Relaxed structures: Im-3m Mo(110) on Pnma Ni2Si(100)

11 cells of Mo(110) on 3 of Ni2Si(100), with [1-12] along [011]; the film is strained by +2.6% and −1.9% in the plane and −0.3% along its normal. The learned potential PET-MAD placed the film on the substrate, for up to three pairs of terminations. DFT then relaxed up to 6 Å on each side of the interface, with the rest of the substrate held and the rest of the film rigid, and the same atoms of each slab alone.

The strained slab of Im-3m Mo(110) alone (Mo66), relaxed in r2SCAN+rVV10:
66
Lattice="3.698 6.9961 0 -7.396 6.9961 0 0 0 24" pbc="T T F"
Mo -1.329 1.942 6.536
Mo 0.688 3.85 6.536
Mo -1.666 5.122 6.536
Mo 2.705 5.758 6.536
Mo -4.019 6.394 6.536
Mo 0.351 7.03 6.536
Mo -6.372 7.666 6.536
Mo -2.002 8.302 6.536
Mo -4.355 9.574 6.536
Mo 0.015 10.21 6.536
Mo -2.338 11.482 6.536
Mo 0.855 2.26 8.659
Mo -1.498 3.532 8.659
Mo -3.851 4.804 8.659
Mo 0.519 5.44 8.659
Mo -6.205 6.076 8.659
Mo -1.834 6.712 8.659
Mo 2.536 7.348 8.659
Mo -4.188 7.984 8.659
Mo 0.183 8.62 8.659
Mo -2.171 9.892 8.659
Mo -4.524 11.164 8.659
Mo -1.33 1.942 10.875
Mo 0.687 3.85 10.875
Mo -1.666 5.122 10.875
Mo 2.704 5.758 10.875
Mo -4.019 6.394 10.875
Mo 0.351 7.03 10.875
Mo -6.372 7.666 10.875
Mo -2.002 8.302 10.875
Mo -4.355 9.574 10.875
Mo 0.015 10.21 10.875
Mo -2.338 11.482 10.875
Mo 0.855 2.26 13.103
Mo -1.498 3.532 13.103
Mo -3.851 4.804 13.103
Mo 0.519 5.441 13.103
Mo -6.205 6.077 13.103
Mo -1.834 6.712 13.103
Mo 2.536 7.348 13.103
Mo -4.187 7.984 13.103
Mo 0.183 8.62 13.103
Mo -2.17 9.893 13.103
Mo -4.524 11.165 13.103
Mo -1.328 1.939 15.321
Mo 0.689 3.847 15.321
Mo -1.664 5.119 15.321
Mo 2.706 5.755 15.321
Mo -4.018 6.391 15.321
Mo 0.353 7.027 15.321
Mo -6.371 7.663 15.321
Mo -2.001 8.299 15.321
Mo -4.354 9.571 15.321
Mo 0.017 10.207 15.321
Mo -2.337 11.479 15.321
Mo 0.854 2.26 17.441
Mo -1.499 3.532 17.441
Mo -3.852 4.804 17.441
Mo 0.518 5.44 17.441
Mo -6.205 6.076 17.441
Mo -1.835 6.712 17.441
Mo 2.535 7.348 17.441
Mo -4.188 7.984 17.441
Mo 0.182 8.62 17.441
Mo -2.171 9.892 17.441
Mo -4.524 11.165 17.441

The interface (Mo66Ni60Si30), relaxed in r2SCAN+rVV10:
156
Lattice="3.698 6.9961 0 -7.396 6.9961 0 0 0 38.4" pbc="T T F"
Ni -0.922 1.722 7.214
Ni -4.62 8.718 7.214
Ni -0.922 8.718 7.214
Ni -2.772 4.984 7.499
Ni 0.926 4.984 7.499
Ni -2.772 11.98 7.499
Si -2.772 2.739 8.05
Si 0.926 2.739 8.05
Si -4.62 6.193 8.144
Si -0.922 6.193 8.144
Si 2.776 6.193 8.144
Si -2.772 9.735 8.05
Ni -6.47 7.433 8.263
Ni -2.772 7.432 8.263
Ni 0.926 7.432 8.263
Ni -0.922 3.917 8.754
Ni -4.62 10.914 8.754
Ni -0.922 10.914 8.754
Ni -0.923 1.501 9.531
Ni -4.621 8.497 9.531
Ni -0.923 8.497 9.531
Ni -2.771 5.511 9.855
Ni 0.927 5.511 9.855
Ni -2.771 12.507 9.855
Ni -2.772 3.04 10.416
Ni 0.925 3.04 10.416
Ni -2.773 10.037 10.416
Si -6.47 7.736 10.642
Si -2.772 7.736 10.642
Si 0.926 7.736 10.642
Si -0.923 4.264 11.023
Si -4.621 11.26 11.023
Si -0.923 11.26 11.023
Ni -4.621 6.542 11.276
Ni -0.923 6.542 11.276
Ni 2.775 6.542 11.276
Ni -0.926 2.028 11.898
Ni -4.624 9.024 11.898
Ni -0.926 9.024 11.898
Ni -2.773 4.943 12.285
Ni 0.925 4.943 12.285
Ni -2.774 11.939 12.285
Ni -6.471 7.415 12.914
Ni -2.774 7.415 12.914
Ni 0.924 7.415 12.914
Si -2.773 2.7 13.101
Si 0.924 2.699 13.101
Si -2.773 9.696 13.101
Si -4.609 6.188 13.504
Si -0.924 6.192 13.528
Si 2.781 6.204 13.516
Ni -4.628 10.914 13.688
Ni -0.912 10.895 13.68
Ni -0.94 3.917 13.754
Ni -1.007 1.434 14.34
Ni -4.591 8.415 14.277
Ni -0.863 8.44 14.335
Ni -2.729 12.515 14.687
Ni -2.827 5.488 14.754
Ni 0.979 5.549 14.767
Ni 0.89 3.082 15.324
Ni -2.76 10.07 15.319
Si -6.453 7.836 15.504
Ni -2.774 3.041 15.58
Si -2.825 7.769 15.687
Ni -0.955 6.543 15.922
Si 0.943 7.762 15.86
Si -4.681 11.316 15.938
Si -0.887 11.3 15.915
Ni 2.89 6.529 16.044
Si -0.858 4.301 16.061
Ni -4.656 6.593 16.136
Ni -4.629 9.14 16.614
Ni -0.872 1.884 16.817
Ni -1.165 8.839 16.816
Ni -2.687 11.936 17.123
Ni -2.648 5.402 17.33
Ni 0.842 5.846 17.392
Ni -6.453 7.353 17.76
Ni 0.261 3.684 18.068
Si -2.692 9.931 18.145
Si -1.937 3.386 18.169
Si -1.073 6.795 18.248
Ni -3.292 7.754 18.206
Ni -0.524 10.726 18.16
Ni -4.701 11.238 18.239
Si 2.578 6.884 18.272
Ni 0.747 8.348 18.274
Si -4.79 5.961 18.367
Si -5.568 9.166 18.582
Mo -0.62 1.786 20.049
Mo -0.938 4.933 20.193
Mo -1.325 8.24 20.239
Mo -3.214 6.162 20.299
Mo 0.991 6.766 20.272
Mo -3.962 12.604 20.313
Mo -3.013 3 20.409
Mo -5.596 7.46 20.369
Mo -3.684 9.448 20.395
Mo -1.669 11.317 20.354
Mo 1.361 3.725 20.453
Mo -0.808 3.34 22.482
Mo -3.129 4.63 22.517
Mo 1.216 5.278 22.522
Mo -5.479 5.904 22.523
Mo -1.128 6.552 22.481
Mo 3.236 7.187 22.46
Mo -3.452 7.808 22.526
Mo 0.901 8.432 22.477
Mo -5.857 9.069 22.526
Mo -1.478 9.717 22.52
Mo -3.819 11.018 22.566
Mo -0.626 1.768 24.717
Mo -2.975 3.044 24.718
Mo 1.386 3.682 24.728
Mo -0.956 4.947 24.728
Mo -3.3 6.217 24.716
Mo 1.061 6.86 24.718
Mo -5.669 7.496 24.73
Mo -1.283 8.133 24.727
Mo -3.65 9.401 24.734
Mo -1.623 11.315 24.739
Mo -3.983 12.589 24.724
Mo -0.788 3.36 26.942
Mo -3.141 4.632 26.942
Mo 1.229 5.268 26.942
Mo -5.495 5.904 26.942
Mo -1.124 6.54 26.942
Mo 3.246 7.176 26.942
Mo -3.478 7.812 26.942
Mo 0.893 8.448 26.942
Mo -5.831 9.084 26.942
Mo -1.46 9.72 26.942
Mo -3.814 10.992 26.942
Mo -0.618 1.766 29.16
Mo -2.971 3.038 29.16
Mo 1.399 3.675 29.16
Mo -0.954 4.947 29.16
Mo -3.308 6.219 29.16
Mo 1.063 6.855 29.16
Mo -5.661 7.491 29.16
Mo -1.291 8.127 29.16
Mo -3.644 9.399 29.16
Mo -1.627 11.307 29.16
Mo -3.98 12.579 29.16
Mo -0.789 3.36 31.281
Mo -3.142 4.632 31.281
Mo 1.228 5.268 31.281
Mo -5.495 5.904 31.281
Mo -1.125 6.54 31.281
Mo 3.245 7.176 31.281
Mo -3.478 7.812 31.281
Mo 0.892 8.448 31.281
Mo -5.832 9.084 31.281
Mo -1.461 9.72 31.281
Mo -3.814 10.992 31.281

The interface (Mo66Ni60Si30), relaxed in r2SCAN+rVV10:
156
Lattice="3.698 6.9961 0 -7.396 6.9961 0 0 0 38.4" pbc="T T F"
Ni -2.773 4.843 7.17
Ni 0.925 4.842 7.17
Ni -2.773 11.839 7.17
Si -2.771 2.627 7.822
Si 0.927 2.627 7.822
Ni -6.47 7.342 7.789
Ni -2.772 7.342 7.789
Ni 0.927 7.342 7.789
Si -2.771 9.623 7.822
Si -4.62 6.073 7.874
Si -0.922 6.073 7.874
Si 2.776 6.073 7.874
Ni -0.923 3.864 8.48
Ni -4.621 10.86 8.48
Ni -0.923 10.86 8.48
Ni -0.923 1.465 8.947
Ni -4.621 8.461 8.947
Ni -0.923 8.461 8.947
Ni -2.771 5.466 9.471
Ni 0.927 5.466 9.471
Ni -2.771 12.462 9.471
Ni -2.773 3.023 10.113
Ni 0.925 3.023 10.113
Ni -2.773 10.019 10.113
Si -6.469 7.728 10.15
Si -2.771 7.728 10.15
Si 0.927 7.728 10.15
Si -0.923 4.254 10.713
Si -4.621 11.25 10.713
Si -0.923 11.25 10.713
Ni -4.621 6.543 10.799
Ni -0.923 6.543 10.799
Ni 2.775 6.543 10.799
Ni -0.926 1.973 11.444
Ni -4.624 8.969 11.444
Ni -0.926 8.969 11.444
Ni -2.774 4.97 11.886
Ni 0.924 4.97 11.886
Ni -2.774 11.966 11.886
Ni -6.471 7.415 12.465
Ni -2.774 7.415 12.465
Ni 0.924 7.415 12.465
Si -2.773 2.7 12.651
Si 0.924 2.699 12.651
Si -2.773 9.696 12.651
Si -4.622 6.198 13.055
Si -0.924 6.198 13.055
Si 2.773 6.198 13.055
Ni -0.925 3.917 13.241
Ni -4.622 10.913 13.241
Ni -0.924 10.913 13.241
Ni -0.987 1.404 13.884
Ni -4.595 8.441 13.882
Ni -0.864 8.399 13.93
Ni -2.738 5.606 14.342
Ni -2.785 12.583 14.349
Ni 0.92 5.651 14.372
Ni 0.939 3.119 14.835
Ni -2.786 10.104 14.84
Ni -2.78 3.104 14.897
Si -6.484 7.85 15.068
Si -2.732 7.864 15.183
Si 0.925 7.869 15.395
Si -0.908 4.331 15.519
Si -4.625 11.302 15.535
Si -0.936 11.343 15.506
Ni -4.591 6.627 15.659
Ni 2.772 6.564 15.811
Ni -0.899 6.589 15.861
Ni -0.865 2.12 16.218
Ni -4.622 9.143 16.322
Ni -1.011 9.205 16.323
Ni 0.925 4.789 16.828
Ni -2.779 4.905 16.798
Ni -2.784 11.78 16.838
Ni -6.407 7.357 17.227
Ni -2.725 7.398 17.369
Ni 0.979 7.104 17.594
Si 0.903 9.559 17.732
Si -4.603 6.071 17.846
Si 0.948 2.532 18.009
Ni -0.985 3.782 18.054
Si -0.994 6.023 18.127
Si 3.034 6.061 18.074
Si -2.769 9.602 18.205
Ni -0.891 10.932 18.231
Ni -4.669 10.843 18.255
Ni -0.891 1.321 18.46
Ni -4.619 8.171 18.58
Ni -0.815 8.38 18.58
Mo -2.28 4.926 20.222
Mo 0.099 3.718 20.323
Mo 2.074 5.616 20.347
Mo -6.91 7.505 20.332
Mo -2.961 11.377 20.289
Mo -4.62 6.191 20.377
Mo -2.658 8.107 20.436
Mo 1.617 8.806 20.427
Mo -0.294 6.839 20.454
Mo -4.976 9.514 20.482
Mo -0.653 10.03 20.482
Mo 0.214 2.129 22.542
Mo -2.127 3.412 22.539
Mo -3.133 12.953 22.537
Mo -4.485 4.665 22.597
Mo -0.123 5.295 22.575
Mo -2.481 6.559 22.574
Mo 1.914 7.235 22.565
Mo -4.827 7.868 22.61
Mo -0.469 8.468 22.621
Mo -2.809 9.767 22.592
Mo -5.15 11.06 22.59
Mo 0.047 3.721 24.777
Mo -2.3 4.992 24.789
Mo 2.073 5.629 24.78
Mo -4.662 6.262 24.783
Mo -0.282 6.899 24.789
Mo -7.008 7.539 24.793
Mo -2.641 8.167 24.803
Mo 1.734 8.81 24.786
Mo -5.001 9.441 24.792
Mo -0.612 10.083 24.79
Mo -2.978 11.357 24.794
Mo 0.217 2.134 27.009
Mo -2.136 3.406 27.009
Mo -4.489 4.678 27.009
Mo -0.119 5.314 27.009
Mo -2.472 6.586 27.009
Mo 1.898 7.222 27.009
Mo -4.825 7.858 27.009
Mo -0.455 8.494 27.009
Mo -2.808 9.766 27.009
Mo -5.161 11.039 27.009
Mo -3.144 12.946 27.009
Mo 0.051 3.721 29.227
Mo -2.302 4.993 29.227
Mo 2.068 5.629 29.227
Mo -4.655 6.265 29.227
Mo -0.285 6.901 29.227
Mo -7.008 7.537 29.227
Mo -2.638 8.173 29.227
Mo 1.732 8.809 29.227
Mo -4.992 9.445 29.227
Mo -0.621 10.081 29.227
Mo -2.974 11.353 29.227
Mo 0.217 2.134 31.347
Mo -2.137 3.406 31.347
Mo -4.49 4.678 31.347
Mo -0.119 5.314 31.347
Mo -2.473 6.586 31.347
Mo 1.898 7.222 31.347
Mo -4.826 7.858 31.347
Mo -0.456 8.494 31.347
Mo -2.809 9.766 31.347
Mo -5.162 11.038 31.347
Mo -3.145 12.946 31.347
